Relaxed point defects in BiTa3O9 (Pnma)

Each is one defect in a periodic cell, named by the atoms that it adds and removes. Nearby atoms may have rearranged, and its site needn't be the most stable one. Unless it was free, the lattice is the bulk crystal's, which may come from another functional.

One O vacancy (Bi8O71Ta24), relaxed in r2SCAN:
103
Lattice="6.5445 -7.6806 0 -6.5445 -7.6806 0 0 -15.3611 -12.5662" pbc="T T T"
Ta -0.022 -26.997 -12.556
Ta -0.02 -19.339 -12.549
O -0.285 -28.836 -12.357
O -0.396 -21.18 -12.286
O 1.902 -27.059 -12.038
O -4.673 -22.85 -11.971
Bi -3.007 -21.207 -11.964
O 1.862 -19.363 -12.002
O 1.888 -22.841 -11.942
Bi 3.724 -21.598 -11.691
O -0.151 -26.625 -10.606
O -0.199 -23.32 -10.587
O -0.178 -19.004 -10.594
O -0.268 -15.577 -10.632
O -2.707 -22.893 -10.461
O -2.689 -19.387 -10.485
O 3.832 -19.124 -10.478
O 2.043 -24.954 -10.169
O -4.559 -21.109 -10.105
O 1.858 -17.256 -10.125
O 2.009 -21.121 -10
Ta -4.696 -19.177 -9.864
Ta 1.857 -19.181 -9.875
Ta 1.758 -23.08 -9.839
Ta 1.81 -15.38 -9.842
Ta -1.447 -23.048 -8.956
Ta -1.438 -19.168 -8.992
Ta 5.072 -19.135 -9.002
Ta -1.403 -15.331 -8.973
O -1.546 -13.416 -9.044
O -1.45 -21.128 -8.848
O -1.288 -17.264 -8.702
O 5.333 -17.271 -8.581
O 0.557 -22.749 -8.359
O 0.568 -19.484 -8.383
O -3.409 -15.526 -8.362
O 0.55 -15.002 -8.404
O 0.564 -11.859 -8.407
O -3.475 -18.953 -8.255
O 3.061 -18.921 -8.229
O 3.071 -15.605 -8.24
O -1.428 -15.078 -6.856
O -1.441 -11.827 -6.879
O -1.419 -19.418 -6.85
O 5.126 -15.159 -6.812
Bi 0.356 -20.999 -6.745
Bi 0.364 -13.267 -6.681
O -3.78 -13.41 -6.579
O 2.821 -13.409 -6.547
Ta -3.239 -19.086 -6.278
Ta 3.301 -19.098 -6.267
Ta -3.273 -15.25 -6.327
Ta 3.253 -15.257 -6.282
O -2.899 -17.225 -6.081
O 3.693 -17.258 -6.007
O -5.149 -15.577 -5.753
O 1.392 -11.326 -5.769
O 1.395 -18.991 -5.744
Bi -0.247 -17.201 -5.679
O 1.406 -15.603 -5.738
Bi -0.302 -9.421 -5.721
O -3.105 -15.108 -4.346
O 3.445 -15.112 -4.31
O -3.118 -11.767 -4.309
O 3.438 -11.722 -4.323
O -0.576 -19.025 -4.198
O -0.596 -15.543 -4.197
O -0.579 -11.395 -4.231
O -0.581 -7.821 -4.194
O -5.253 -13.439 -3.911
O 1.298 -13.448 -3.916
O 1.292 -17.283 -3.796
O 1.288 -9.597 -3.802
Ta 1.459 -15.341 -3.556
Ta -5.115 -11.552 -3.568
Ta 1.407 -11.541 -3.603
Ta 1.447 -7.653 -3.575
Ta -1.869 -15.338 -2.699
Ta -1.808 -11.546 -2.723
Ta 4.718 -11.545 -2.706
O -1.829 -9.602 -2.654
Ta -1.866 -7.677 -2.668
O 4.711 -9.604 -2.537
O -1.99 -13.446 -2.408
O -2.024 -5.757 -2.371
O -3.845 -11.226 -2.099
O 2.688 -11.245 -2.117
O 2.699 -7.967 -2.117
O -3.859 -7.946 -2.093
O 0.163 -15.13 -1.98
O 0.198 -11.765 -1.989
O 0.192 -7.431 -1.966
O 0.194 -4.122 -1.966
O -1.814 -11.245 -0.594
O -1.856 -3.635 -0.559
Bi 2.926 -9.768 -0.481
O -1.835 -7.939 -0.547
O 4.688 -7.886 -0.483
Bi -3.586 -9.878 -0.362
O 0.511 -9.626 -0.295
O 0.449 -1.976 -0.289
Ta -6.471 -7.814 -0.053
Ta 0.006 -7.796 -0.026
